Relaxed point defects in B12Si2Mg (C2/m)

Each is one defect in a periodic cell, named by the atoms that it adds and removes. Nearby atoms may have rearranged, and its site needn't be the most stable one. Unless it was free, the lattice is the bulk crystal's, which may come from another functional.

One Si vacancy (B72Mg6Si11, charge +2), loosely relaxed in r2SCAN:
89
Lattice="-0.0584 6.1166 8.3725 5.443 -3.0583 8.363 5.5598 3.0583 -8.382" pbc="T T T"
B 6.307 4.759 -3.971
Mg 3.494 3.037 -2.856
B 5.072 5.14 -2.792
B 5.07 2.076 -1.403
B 5.075 4.043 -1.41
B 6.451 3.056 -1.084
B 3.829 3.058 -0.469
B 6.384 1.606 -0.264
B 6.389 4.507 -0.264
B 10.134 1.418 0.23
B 4.625 1.622 0.248
B 4.632 4.488 0.242
B 4.633 7.741 0.24
B 1.669 -0.007 0.463
B 7.183 3.054 0.462
Si 9.208 3.056 0.828
Si 3.686 6.12 0.833
Si 3.672 -0.012 0.857
B 9.893 -0.006 1.213
B 4.41 3.057 1.215
B 0.421 0.946 1.374
B 5.928 2.081 1.374
B 5.925 4.024 1.374
B 5.922 8.21 1.369
B 5.922 7.083 2.734
B 5.945 -0.975 2.762
B 4.386 -0.006 2.849
B 5.942 0.967 2.756
B 0.417 2.087 2.751
Mg 7.479 3.079 2.843
B 5.934 5.152 2.766
B 9.873 3.062 2.854
B 4.378 6.106 2.86
Mg 1.941 -0.011 2.983
Si 9.102 -0.002 3.049
Si 3.642 3.071 3.066
B 7.114 -0.004 3.719
B 1.649 3.039 3.682
B 7.16 6.134 3.683
B 4.61 1.447 3.882
B 10.085 1.616 3.883
B 4.622 4.705 3.912
B 4.59 7.556 3.885
B 0.853 4.473 4.45
B 6.251 7.477 4.401
B 6.341 -1.443 4.459
B 6.347 1.443 4.452
B 6.358 4.699 4.454
B 3.966 0.004 4.562
B 9.3 3.058 4.652
B 3.8 6.116 4.662
Si 7.33 3.069 5.282
Si 1.825 6.099 5.278
B 6.55 0.001 5.488
B 1.082 3.025 5.486
Mg 3.488 3.073 5.521
B 6.582 6.149 5.479
Mg 8.988 6.083 5.508
B 5.004 -0.977 5.596
B 5.005 0.98 5.584
B 10.527 4.008 5.572
B 5.029 5.161 5.592
B 5.014 7.088 5.573
B 5.031 -2.101 6.981
B 5.031 2.108 6.986
B 5.033 4.04 6.982
B 10.539 5.144 6.974
B 6.552 3.065 7.119
B 1.054 6.107 7.127
Si 7.25 -0.001 7.508
Si 1.781 3.071 7.507
Si 7.275 6.106 7.493
B 3.788 3.067 7.905
B 9.288 6.109 7.888
B 6.321 -1.642 8.106
B 6.32 1.636 8.102
B 6.315 4.491 8.107
B 0.817 4.685 8.117
B 4.578 1.635 8.61
B 4.577 4.49 8.62
B 7.112 3.059 8.812
B 4.347 3.06 9.598
B 5.865 2.092 9.736
B 5.869 4.018 9.733
B 5.869 0.967 11.122
Mg 7.408 3.055 11.202
Si 3.571 3.047 11.436
B 4.558 1.413 12.274
B 4.546 4.662 12.261

One Si vacancy (B72Mg6Si11, charge -2, atomic moments summing to 1.2 μB), loosely relaxed in r2SCAN:
89
Lattice="-0.0584 6.1166 8.3725 5.443 -3.0583 8.363 5.5598 3.0583 -8.382" pbc="T T T"
B 6.351 4.767 -3.976
Mg 3.59 3.045 -2.858
B 5.088 5.145 -2.8
Mg 8.237 1.699 -2.478
B 5.156 2.12 -1.397
B 5.159 4.005 -1.403
B 6.731 3.061 -1.233
B 3.88 3.057 -0.463
B 6.411 1.629 -0.251
B 6.408 4.495 -0.249
B 10.144 1.426 0.216
B 4.664 1.631 0.246
B 4.663 4.478 0.241
B 4.638 7.758 0.22
B 1.681 0.009 0.454
B 7.174 3.063 0.485
Si 3.702 6.112 0.82
Si 3.702 -0.004 0.852
Si 9.203 3.056 0.859
B 9.914 0.007 1.201
B 4.404 3.053 1.269
B 0.447 0.959 1.368
B 5.945 2.094 1.38
B 5.921 4.017 1.38
B 5.941 8.221 1.363
B 5.987 -0.983 2.738
B 5.981 0.973 2.744
B 0.439 2.111 2.75
B 5.931 7.065 2.729
B 4.459 -0.007 2.823
Mg 7.491 3.159 2.836
B 5.925 5.151 2.768
B 9.899 3.065 2.858
B 4.384 6.105 2.858
Mg 1.968 0.005 3.125
Si 9.144 0.003 3.05
Si 3.658 3.066 3.187
B 7.177 -0.004 3.684
B 1.667 3.063 3.687
B 7.166 6.105 3.675
B 4.662 1.434 3.859
B 10.109 1.631 3.878
B 4.622 4.69 3.913
B 4.603 7.543 3.877
B 6.387 -1.452 4.425
B 6.385 1.443 4.424
B 6.287 7.463 4.388
B 3.928 -0.004 4.521
B 0.859 4.475 4.452
B 6.352 4.698 4.455
B 9.317 3.073 4.643
B 3.811 6.104 4.651
Si 7.345 3.072 5.257
Si 1.843 6.095 5.261
B 5.076 -0.966 5.538
B 6.608 -0.003 5.452
B 5.071 0.952 5.531
B 1.071 3.051 5.484
B 6.567 6.123 5.474
B 10.519 4.024 5.571
B 5.012 5.15 5.59
B 5.024 7.085 5.565
Mg 2.693 1.364 5.908
B 5.011 -2.107 6.933
B 4.997 2.107 6.935
B 4.996 4.018 6.934
B 10.509 5.161 6.927
B 6.525 3.05 7.081
B 1.039 6.119 7.101
Si 7.286 -0.005 7.474
Si 1.773 3.108 7.509
Si 7.274 6.073 7.495
B 3.778 3.056 7.873
B 9.285 6.117 7.852
B 6.318 -1.632 8.081
B 6.305 1.62 8.069
B 6.299 4.456 8.078
B 0.808 4.718 8.1
B 4.573 1.633 8.6
B 4.573 4.47 8.601
B 7.11 3.035 8.779
B 4.332 3.05 9.622
B 5.865 2.084 9.719
B 5.883 3.994 9.714
B 5.875 0.961 11.121
Mg 7.419 2.983 11.189
Si 3.602 3.046 11.548
B 4.605 4.67 12.231
B 4.573 1.426 12.274

One Si vacancy (B72Mg6Si11, charge -4), loosely relaxed in r2SCAN:
89
Lattice="-0.0584 6.1166 8.3725 5.443 -3.0583 8.363 5.5598 3.0583 -8.382" pbc="T T T"
B 6.403 4.742 -3.975
Mg 3.638 3.043 -2.876
B 5.105 5.156 -2.819
Mg 8.143 1.751 -2.582
B 5.151 2.105 -1.396
B 5.155 4.008 -1.403
B 6.72 3.059 -1.234
B 3.88 3.049 -0.461
B 6.408 1.623 -0.253
B 6.401 4.494 -0.251
B 10.153 1.428 0.216
B 4.655 4.47 0.244
B 4.646 7.764 0.219
B 4.658 1.621 0.251
B 1.681 0.007 0.468
B 7.167 3.06 0.482
Si 3.702 6.113 0.825
Si 3.688 -0.007 0.888
Si 9.202 3.059 0.854
B 9.931 0.01 1.201
B 4.397 3.042 1.275
B 0.457 0.971 1.379
B 5.94 2.09 1.384
B 5.909 4.002 1.38
B 5.95 8.212 1.371
B 5.993 -0.983 2.746
B 5.929 7.039 2.735
B 4.461 -0.008 2.849
B 5.986 0.974 2.753
B 0.437 2.136 2.757
Mg 7.498 3.192 2.835
B 5.913 5.127 2.763
B 9.894 3.078 2.855
B 4.38 6.093 2.856
Si 9.163 0.004 3.044
Si 3.636 3.052 3.192
Mg 1.902 0.002 3.394
B 7.201 -0.004 3.667
B 1.636 3.099 3.679
B 7.135 6.068 3.663
B 4.675 1.427 3.872
B 10.129 1.651 3.874
B 4.606 4.665 3.901
B 4.622 7.523 3.871
B 6.415 -1.449 4.425
B 6.409 1.438 4.424
B 0.837 4.505 4.446
B 6.333 4.666 4.445
B 6.339 7.481 4.386
B 3.953 -0.01 4.579
B 9.32 3.084 4.636
B 3.814 6.091 4.641
Si 7.345 3.065 5.251
Si 1.85 6.098 5.264
B 6.642 -0.004 5.445
B 6.552 6.095 5.445
B 5.109 -0.967 5.541
B 5.099 0.949 5.535
B 1.052 3.079 5.459
B 5.041 7.071 5.544
B 10.514 4.046 5.563
B 5.007 5.131 5.578
Mg 2.602 1.324 5.802
B 5.024 -2.099 6.932
B 5.005 2.103 6.932
B 4.993 4.014 6.933
B 10.511 5.173 6.925
B 6.526 3.053 7.081
B 1.046 6.12 7.108
Si 7.294 -0.004 7.475
Si 1.773 3.104 7.487
Si 7.278 6.069 7.475
B 3.777 3.055 7.871
B 9.291 6.126 7.851
B 6.327 -1.633 8.087
B 6.308 1.624 8.07
B 6.299 4.462 8.075
B 0.814 4.717 8.102
B 4.573 1.638 8.6
B 4.57 4.476 8.602
B 7.11 3.042 8.779
B 4.328 3.058 9.621
B 5.86 2.097 9.719
B 5.881 4 9.714
B 5.859 0.987 11.119
Mg 7.421 2.967 11.195
Si 3.585 3.057 11.553
B 4.622 4.675 12.244
B 4.554 1.451 12.266

One Si vacancy (B72Mg6Si11, charge +1, atomic moments summing to 0.6 μB), loosely relaxed in r2SCAN:
89
Lattice="-0.0584 6.1166 8.3725 5.443 -3.0583 8.363 5.5598 3.0583 -8.382" pbc="T T T"
B 6.297 4.705 -3.964
Mg 3.507 3.041 -2.875
B 5.064 5.135 -2.799
B 5.052 2.075 -1.4
B 5.057 4.042 -1.408
B 6.441 3.056 -1.105
B 3.822 3.056 -0.461
B 6.375 1.609 -0.272
B 6.379 4.504 -0.273
B 10.138 1.417 0.235
B 4.624 4.486 0.245
B 4.633 7.743 0.242
B 4.618 1.62 0.252
B 7.179 3.056 0.447
B 1.671 -0.01 0.477
Si 9.205 3.057 0.824
Si 3.682 6.118 0.84
Si 3.67 -0.01 0.879
B 9.896 -0.006 1.216
B 4.408 3.055 1.222
B 0.424 0.938 1.387
B 5.929 2.081 1.371
B 5.924 4.026 1.37
B 5.924 8.215 1.38
B 5.909 7.09 2.742
B 5.955 -0.974 2.761
B 5.954 0.964 2.756
B 0.414 2.08 2.759
Mg 7.478 3.074 2.839
B 5.93 5.158 2.767
B 4.406 -0.005 2.862
B 9.871 3.067 2.853
B 4.37 6.101 2.86
Mg 1.975 -0.011 3.1
Si 9.105 0 3.057
Si 3.642 3.052 3.068
B 7.145 -0.005 3.692
B 1.643 3.022 3.692
B 7.147 6.153 3.69
B 4.635 1.435 3.883
B 10.073 1.622 3.876
B 4.611 4.695 3.908
B 4.568 7.55 3.878
B 6.363 -1.445 4.449
B 6.367 1.44 4.441
B 6.231 7.532 4.407
B 0.856 4.466 4.45
B 6.353 4.708 4.453
B 3.918 0.001 4.594
B 9.3 3.065 4.645
B 3.792 6.107 4.652
Si 7.333 3.077 5.273
Si 1.828 6.091 5.289
B 6.579 -0.002 5.475
B 1.075 3.012 5.476
Mg 3.483 2.973 5.516
B 6.567 6.166 5.469
Mg 8.99 6.18 5.506
B 5.036 -0.967 5.584
B 5.033 0.965 5.571
B 10.528 4.011 5.568
B 5.021 5.16 5.585
B 4.994 7.093 5.566
B 5.042 -2.094 6.983
B 5.037 2.102 6.979
B 5.026 4.04 6.974
B 10.535 5.146 6.973
B 6.551 3.066 7.11
B 1.055 6.105 7.134
Si 7.251 -0.005 7.507
Si 1.774 3.067 7.496
Si 7.274 6.113 7.481
B 3.788 3.066 7.901
B 9.29 6.113 7.889
B 6.326 -1.644 8.116
B 6.322 1.636 8.095
B 6.313 4.493 8.098
B 0.816 4.685 8.123
B 4.579 1.636 8.607
B 4.575 4.494 8.617
B 7.112 3.061 8.804
B 4.35 3.062 9.598
B 5.867 2.089 9.732
B 5.873 4.021 9.728
B 5.871 0.962 11.125
Mg 7.407 3.063 11.198
Si 3.577 3.063 11.442
B 4.554 1.421 12.273
B 4.575 4.675 12.263

One Si vacancy (B72Mg6Si11, charge -1, atomic moments summing to 0.6 μB), loosely relaxed in r2SCAN:
89
Lattice="-0.0584 6.1166 8.3725 5.443 -3.0583 8.363 5.5598 3.0583 -8.382" pbc="T T T"
B 6.31 4.733 -4.007
Mg 3.592 3.045 -2.858
B 5.085 5.118 -2.802
Mg 8.304 1.678 -2.39
B 5.164 2.127 -1.392
B 5.168 3.995 -1.4
B 6.746 3.058 -1.209
B 3.885 3.057 -0.46
B 6.417 1.629 -0.24
B 6.414 4.492 -0.24
B 10.134 1.427 0.2
B 4.669 1.632 0.247
B 4.668 4.479 0.241
B 4.623 7.756 0.205
B 1.67 0.008 0.446
B 7.175 3.063 0.5
Si 3.697 -0.002 0.838
Si 3.699 6.109 0.812
Si 9.201 3.055 0.853
B 9.894 0.009 1.182
B 4.409 3.055 1.273
B 5.918 8.226 1.35
B 0.428 0.954 1.352
B 5.941 2.095 1.388
B 5.921 4.019 1.389
B 5.977 -0.98 2.736
B 5.97 0.974 2.745
B 0.429 2.099 2.732
B 5.921 7.079 2.715
B 4.448 -0.005 2.827
B 9.893 3.064 2.849
Mg 7.492 3.155 2.835
B 5.927 5.168 2.769
B 4.377 6.103 2.855
Mg 1.986 0.001 3.012
Si 9.118 0.001 3.027
Si 3.661 3.074 3.186
B 7.164 -0.001 3.685
B 1.671 3.025 3.689
B 7.174 6.144 3.68
B 4.658 1.441 3.868
B 10.089 1.618 3.863
B 4.633 4.71 3.925
B 4.583 7.552 3.866
B 6.388 -1.455 4.422
B 6.385 1.452 4.424
B 0.873 4.447 4.45
B 6.244 7.504 4.366
B 3.972 -0.003 4.537
B 6.366 4.728 4.459
B 9.315 3.061 4.642
B 3.809 6.114 4.655
Si 7.348 3.089 5.271
Si 1.846 6.079 5.263
B 5.093 -0.97 5.546
B 6.619 -0.001 5.452
B 5.087 0.959 5.542
B 1.082 3.002 5.477
B 6.577 6.171 5.473
B 10.526 4 5.571
B 5.02 5.171 5.597
B 5.021 7.109 5.565
Mg 2.756 1.381 5.994
B 5.019 -2.114 6.926
B 5.006 2.114 6.94
B 4.996 4.028 6.935
B 10.509 5.152 6.917
B 6.526 3.054 7.086
B 1.038 6.114 7.095
Si 7.29 -0.003 7.484
Si 1.762 3.112 7.524
Si 7.258 6.064 7.511
B 9.278 6.118 7.833
B 3.775 3.056 7.871
B 6.315 -1.632 8.074
B 6.305 1.62 8.072
B 6.292 4.455 8.084
B 0.798 4.716 8.095
B 4.57 1.632 8.599
B 4.567 4.467 8.604
B 7.106 3.036 8.785
B 4.328 3.047 9.624
B 5.863 2.079 9.72
B 5.873 3.993 9.718
B 5.88 0.946 11.116
Mg 7.418 2.987 11.185
Si 3.607 3.04 11.551
B 4.602 4.667 12.237
B 4.584 1.404 12.28

One Si vacancy (B72Mg6Si11, charge -3, atomic moments summing to 0.6 μB), loosely relaxed in r2SCAN:
89
Lattice="-0.0584 6.1166 8.3725 5.443 -3.0583 8.363 5.5598 3.0583 -8.382" pbc="T T T"
B 6.349 4.711 -3.986
Mg 3.619 3.044 -2.872
B 5.088 5.136 -2.811
Mg 8.191 1.736 -2.537
B 5.148 2.117 -1.39
B 5.151 4.001 -1.397
B 6.722 3.06 -1.23
B 3.877 3.052 -0.454
B 6.408 1.628 -0.248
B 6.402 4.492 -0.247
B 10.148 1.426 0.209
B 4.657 4.473 0.247
B 4.637 7.76 0.214
B 4.66 1.625 0.254
B 1.679 0.004 0.463
B 7.168 3.062 0.486
Si 9.202 3.057 0.849
Si 3.697 6.113 0.821
Si 3.691 -0.006 0.88
B 9.918 0.008 1.192
B 4.401 3.047 1.28
B 0.446 0.958 1.371
B 5.941 2.092 1.386
B 5.915 4.012 1.385
B 5.938 8.219 1.364
B 5.991 -0.981 2.743
B 0.43 2.113 2.75
B 5.921 7.063 2.729
B 4.465 -0.007 2.847
B 5.985 0.973 2.751
Mg 7.494 3.172 2.833
B 5.921 5.154 2.768
B 9.893 3.071 2.852
B 4.378 6.099 2.856
Si 9.141 0.004 3.034
Mg 1.972 0.001 3.24
Si 3.654 3.059 3.199
B 7.194 -0.004 3.668
B 1.651 3.05 3.691
B 7.15 6.118 3.677
B 4.678 1.428 3.874
B 10.102 1.636 3.868
B 4.616 4.685 3.911
B 4.595 7.538 3.867
B 6.412 -1.454 4.423
B 6.407 1.443 4.423
B 0.857 4.473 4.449
B 6.284 7.521 4.38
B 6.35 4.703 4.452
B 3.949 -0.008 4.574
B 9.317 3.076 4.636
B 3.81 6.101 4.644
Si 7.346 3.079 5.261
Si 1.851 6.087 5.276
B 6.642 -0.005 5.446
B 5.111 -0.965 5.54
B 5.102 0.948 5.536
B 1.061 3.038 5.467
B 6.557 6.139 5.457
B 10.522 4.023 5.565
B 5.013 5.154 5.585
B 5.022 7.092 5.553
Mg 2.651 1.33 5.848
B 5.024 -2.104 6.927
B 5.005 2.105 6.931
B 4.995 4.022 6.933
B 10.512 5.162 6.922
B 6.525 3.055 7.082
B 1.044 6.115 7.105
Si 7.291 -0.005 7.483
Si 1.771 3.1 7.498
Si 7.272 6.075 7.485
B 9.288 6.123 7.841
B 3.777 3.055 7.869
B 6.324 -1.635 8.084
B 6.307 1.624 8.069
B 6.298 4.463 8.076
B 0.81 4.712 8.099
B 4.573 1.636 8.598
B 4.57 4.473 8.602
B 7.109 3.041 8.78
B 4.33 3.054 9.623
B 5.862 2.088 9.718
B 5.88 4 9.714
B 5.871 0.961 11.12
Mg 7.418 2.983 11.188
Si 3.601 3.052 11.558
B 4.624 4.675 12.244
B 4.567 1.433 12.27

One B vacancy (B71Mg6Si12, charge +2, atomic moments summing to 0.7 μB), loosely relaxed in r2SCAN:
89
Lattice="-0.0584 6.1166 8.3725 5.443 -3.0583 8.363 5.5598 3.0583 -8.382" pbc="T T T"
B 6.405 4.678 -3.924
Si 7.38 3.036 -3.081
Mg 3.535 3.067 -2.856
B 5.084 5.151 -2.79
B 5.086 2.093 -1.396
B 5.09 4.033 -1.402
B 6.604 3.059 -1.248
B 3.841 3.064 -0.49
B 6.367 1.629 -0.254
B 6.377 4.49 -0.271
B 10.133 1.423 0.234
B 4.623 1.643 0.235
B 4.635 4.494 0.224
B 4.633 7.746 0.246
B 7.162 3.059 0.445
B 1.658 0 0.473
Si 3.684 0.033 0.833
Si 9.187 3.059 0.832
Si 3.677 6.113 0.824
B 9.897 -0.004 1.22
B 4.4 3.069 1.203
B 0.411 0.959 1.381
B 5.91 2.091 1.38
B 5.92 4.027 1.359
B 5.916 8.192 1.377
B 6.035 0.936 2.742
B 5.923 -0.944 2.779
Mg 1.981 0.018 2.849
B 0.415 2.086 2.774
Mg 7.471 3.077 2.827
B 5.942 5.138 2.771
B 5.919 7.057 2.753
B 9.874 3.061 2.858
Si 3.464 3.377 2.91
B 4.354 6.052 2.878
B 4.405 0.051 2.966
Si 9.142 -0.018 3.057
B 7.175 -0.065 3.688
B 1.611 3.057 3.696
B 7.14 6.108 3.687
B 4.591 -1.394 3.924
B 10.104 1.622 3.887
B 4.644 4.647 3.945
B 4.588 7.51 3.898
B 6.447 1.38 4.42
B 6.33 7.528 4.43
B 6.346 -1.45 4.466
B 0.84 4.497 4.459
B 6.355 4.675 4.456
B 9.311 3.059 4.632
B 3.798 -0.012 4.748
B 3.799 6.091 4.677
Si 7.323 3.046 5.281
Si 1.83 6.091 5.29
B 6.569 -0.006 5.461
Mg 3.462 2.856 5.479
B 1.067 3.066 5.489
B 6.569 6.107 5.479
Mg 8.974 6.125 5.512
B 5.033 -1.025 5.597
B 5.02 0.905 5.632
B 10.517 4.024 5.571
B 5.017 5.143 5.606
B 5.016 7.073 5.579
B 5.039 -2.112 6.991
B 5.037 2.128 6.98
B 5.012 4.038 6.975
B 10.53 5.15 6.976
B 6.546 3.076 7.123
B 1.061 6.11 7.137
Si 7.247 0.003 7.508
Si 1.759 3.062 7.506
Si 7.255 6.122 7.504
B 3.77 3.068 7.896
B 9.279 6.114 7.9
B 6.311 -1.635 8.117
B 6.314 1.641 8.107
B 6.302 4.497 8.104
B 0.814 4.685 8.124
B 4.56 1.639 8.606
B 4.56 4.498 8.623
B 7.101 3.071 8.818
B 4.326 3.064 9.597
B 5.854 2.098 9.742
B 5.838 4.039 9.728
B 5.862 0.982 11.125
Mg 7.399 3.251 11.209
Si 3.546 3.077 11.433
B 4.55 1.444 12.274

One interstitial Si atom (B72Mg6Si13, charge +2), loosely relaxed in r2SCAN:
91
Lattice="-0.0584 6.1166 8.3725 5.443 -3.0583 8.363 5.5598 3.0583 -8.382" pbc="T T T"
B 6.412 1.439 -3.905
B 6.412 4.68 -3.907
Si 7.398 3.062 -3.086
Mg 3.499 3.158 -2.832
B 5.086 5.158 -2.783
B 5.063 2.112 -1.389
B 5.078 4.046 -1.384
B 6.605 3.088 -1.256
B 3.83 3.077 -0.459
B 6.328 1.683 -0.258
B 6.353 4.524 -0.269
B 10.174 1.395 0.256
B 4.608 1.647 0.259
B 4.623 4.506 0.254
B 4.668 7.724 0.265
B 7.143 3.125 0.449
B 1.697 -0.007 0.457
Si 3.701 -0.007 0.854
Si 9.239 3.063 0.874
Si 3.686 6.124 0.871
Si 7.819 1.094 1.202
B 4.364 3.091 1.246
B 9.994 -0.048 1.259
B 0.461 0.957 1.391
B 5.869 2.155 1.407
B 5.903 4.044 1.388
B 5.975 8.175 1.379
B 5.931 -0.988 2.79
B 5.933 0.951 2.784
B 0.457 2.084 2.794
B 5.895 5.188 2.798
B 5.938 7.086 2.787
Mg 2 0.02 2.859
B 4.387 -0.005 2.878
B 9.929 3.051 2.875
Mg 7.661 3.656 2.858
B 4.378 6.132 2.901
Si 9.164 -0.019 3.105
Si 3.622 3.064 3.093
B 7.147 -0.032 3.725
B 1.653 3.059 3.719
B 7.144 6.115 3.714
B 4.605 -1.432 3.917
B 4.61 1.438 3.897
B 10.123 1.623 3.894
B 4.597 4.691 3.929
B 4.624 7.553 3.934
B 6.365 1.423 4.445
B 6.342 -1.451 4.476
B 0.857 4.495 4.468
B 6.33 4.684 4.493
B 9.317 3.054 4.647
B 3.813 0.003 4.668
B 3.808 6.124 4.679
Si 7.33 3.023 5.25
Si 1.835 6.116 5.306
B 6.56 -0.014 5.494
Mg 3.48 3.036 5.526
B 1.072 3.061 5.494
B 6.555 6.134 5.478
Mg 9.026 6.099 5.5
B 5.016 -0.971 5.598
B 5.032 0.973 5.574
B 10.525 4.02 5.57
B 5.017 5.154 5.613
B 5.016 7.093 5.6
B 5.039 -2.091 6.995
B 5.045 2.105 6.974
B 5.029 4.026 6.988
B 10.549 5.141 6.985
B 6.564 3.065 7.112
B 1.063 6.112 7.137
Si 7.255 0.004 7.51
Si 1.773 3.066 7.504
Si 7.248 6.069 7.497
B 3.785 3.057 7.907
B 9.319 6.093 7.928
B 6.34 -1.634 8.115
B 6.329 1.635 8.103
B 6.303 4.47 8.122
B 0.842 4.684 8.119
B 4.6 1.641 8.595
B 4.573 4.479 8.627
B 7.116 3.054 8.823
B 4.342 3.046 9.604
B 5.87 2.079 9.744
B 5.863 4.004 9.752
B 5.891 0.966 11.144
Mg 7.413 3.043 11.221
Si 3.578 3.078 11.449
B 4.56 1.435 12.268

One interstitial Si atom (B72Mg6Si13, charge +4), loosely relaxed in r2SCAN:
91
Lattice="-0.0584 6.1166 8.3725 5.443 -3.0583 8.363 5.5598 3.0583 -8.382" pbc="T T T"
B 6.409 1.423 -3.872
B 6.402 4.629 -3.897
Si 7.4 3.023 -3.059
Mg 3.543 2.951 -2.774
B 5.072 5.095 -2.753
B 5.113 2.063 -1.323
B 5.1 3.993 -1.348
B 6.636 3.023 -1.22
B 3.865 3.023 -0.401
B 6.4 1.6 -0.208
B 6.392 4.459 -0.239
B 10.145 1.367 0.264
B 4.672 1.601 0.313
B 4.653 4.457 0.286
B 4.636 7.688 0.262
B 1.686 -0.036 0.479
B 7.197 3.029 0.483
Si 9.175 2.981 0.835
Si 3.707 -0.032 0.874
Si 3.679 6.073 0.879
B 9.914 -0.064 1.229
B 4.436 3.05 1.29
Mg 7.411 6.015 1.342
B 0.42 0.913 1.399
B 6.009 2.121 1.435
B 5.959 4.008 1.431
B 5.935 8.163 1.398
B 5.897 0.867 2.798
B 0.409 2.042 2.794
B 5.901 5.13 2.841
B 5.9 7.084 2.838
B 4.37 -0.066 2.886
Mg 2.002 0.126 2.874
Si 7.797 2.027 2.933
B 9.884 3.023 2.932
B 4.358 6.103 2.913
Si 9.123 -0.028 3.058
Si 3.621 3.033 3.091
B 7.121 -0.075 3.728
B 1.633 3.009 3.699
B 7.138 6.096 3.76
B 4.598 1.394 3.907
B 10.116 1.583 3.937
B 4.593 4.664 3.938
B 4.611 7.506 3.966
B 6.348 -1.495 4.491
B 6.317 1.359 4.459
B 0.835 4.459 4.463
B 6.325 4.677 4.48
B 3.816 -0.038 4.673
B 9.316 3.027 4.674
B 3.795 6.094 4.7
Si 7.32 3.082 5.164
Si 1.829 6.073 5.312
B 1.044 3.016 5.445
B 6.58 -0.043 5.519
Mg 3.549 3.03 5.491
B 6.558 6.093 5.535
B 5.036 -1.007 5.621
B 5.009 0.917 5.609
B 10.52 3.991 5.596
B 5.016 5.127 5.621
Mg 8.953 6.1 5.594
B 5.02 7.057 5.641
B 5.04 -2.131 7.007
B 5.009 2.03 7.004
B 5.023 3.997 6.997
B 10.533 5.104 6.999
B 6.523 2.991 7.116
B 1.062 6.072 7.158
Si 1.745 3.025 7.331
Si 7.262 6.073 7.548
Si 7.281 -0.046 7.554
B 3.768 3.02 7.911
B 9.286 6.062 7.922
B 6.325 -1.674 8.134
B 6.312 1.576 8.117
B 6.318 4.426 8.115
B 0.826 4.642 8.135
B 4.572 1.596 8.649
B 4.578 4.453 8.631
B 7.109 3.004 8.826
B 4.344 3.023 9.621
B 5.859 2.038 9.762
B 5.869 3.975 9.753
B 5.871 0.931 11.142
Mg 7.417 2.996 11.228
B 5.875 5.09 11.158
Si 3.626 3.026 11.537
B 4.55 1.388 12.297
B 4.569 4.648 12.31

One interstitial Si atom (B72Mg6Si13, charge -2), loosely relaxed in r2SCAN:
91
Lattice="-0.0584 6.1166 8.3725 5.443 -3.0583 8.363 5.5598 3.0583 -8.382" pbc="T T T"
B 6.389 4.694 -3.924
Si 7.353 3.054 -3.105
Mg 3.512 3.055 -2.865
B 5.06 5.165 -2.803
B 5.05 2.107 -1.407
B 5.05 4.051 -1.405
B 6.567 3.07 -1.267
B 3.796 3.087 -0.49
B 6.312 1.655 -0.287
B 6.344 4.491 -0.277
B 10.153 1.415 0.237
B 4.582 1.652 0.234
B 4.601 4.512 0.223
B 4.656 7.755 0.239
B 1.69 -0.001 0.407
B 7.126 3.066 0.435
Si 3.671 0.003 0.842
Si 9.17 3.039 0.832
Si 3.669 6.137 0.837
B 10.03 -0.009 1.238
B 4.339 3.101 1.208
B 0.465 0.978 1.346
B 5.972 8.178 1.332
B 5.822 2.157 1.355
B 5.895 4.026 1.37
Si 7.442 0.03 1.685
B 5.925 -0.986 2.747
B 5.856 0.97 2.738
Mg 1.936 -0.001 2.84
B 0.439 2.102 2.773
Mg 7.567 2.636 2.783
B 9.888 3.07 2.843
B 5.92 5.133 2.761
B 5.934 7.065 2.75
B 4.275 0.009 2.898
B 4.39 6.108 2.852
Si 9.206 0.002 3.087
Si 3.597 3.075 3.068
B 1.626 3.071 3.698
B 7.124 6.098 3.686
B 7.179 -0.017 3.879
B 4.564 1.452 3.897
B 10.114 1.641 3.882
B 4.589 4.684 3.886
B 4.615 7.534 3.889
B 0.831 4.502 4.439
B 6.33 4.673 4.438
B 6.333 7.537 4.44
B 6.26 -1.441 4.479
B 6.254 1.435 4.478
B 3.74 -0.001 4.641
B 9.29 3.066 4.632
B 3.796 6.12 4.642
Si 7.283 3.06 5.234
Si 1.795 6.111 5.241
B 6.55 0.003 5.48
Mg 3.443 3.032 5.505
B 1.043 3.072 5.473
B 10.503 4.042 5.546
B 6.565 6.103 5.458
Mg 8.927 6.148 5.521
B 4.945 -0.966 5.586
B 4.907 0.981 5.584
B 5.01 5.147 5.568
B 5.006 7.074 5.565
B 5.012 -2.091 6.972
B 4.96 2.075 6.97
B 4.994 4.019 6.966
B 10.521 5.166 6.956
B 6.506 3.04 7.091
B 1.051 6.122 7.095
Si 7.225 0.015 7.48
Si 1.737 3.053 7.487
Si 7.236 6.116 7.578
B 3.743 3.05 7.89
B 9.3 6.116 7.914
B 6.327 -1.631 8.076
B 6.276 1.629 8.091
B 6.261 4.46 8.08
B 0.828 4.692 8.077
B 4.539 1.61 8.598
B 4.538 4.476 8.615
B 7.072 3.049 8.793
B 4.287 3.034 9.587
B 5.832 2.08 9.734
B 5.795 3.958 9.728
B 5.86 0.981 11.126
Mg 7.481 3.358 11.154
Si 3.538 3.049 11.442
B 4.528 1.439 12.25
B 4.51 4.672 12.268
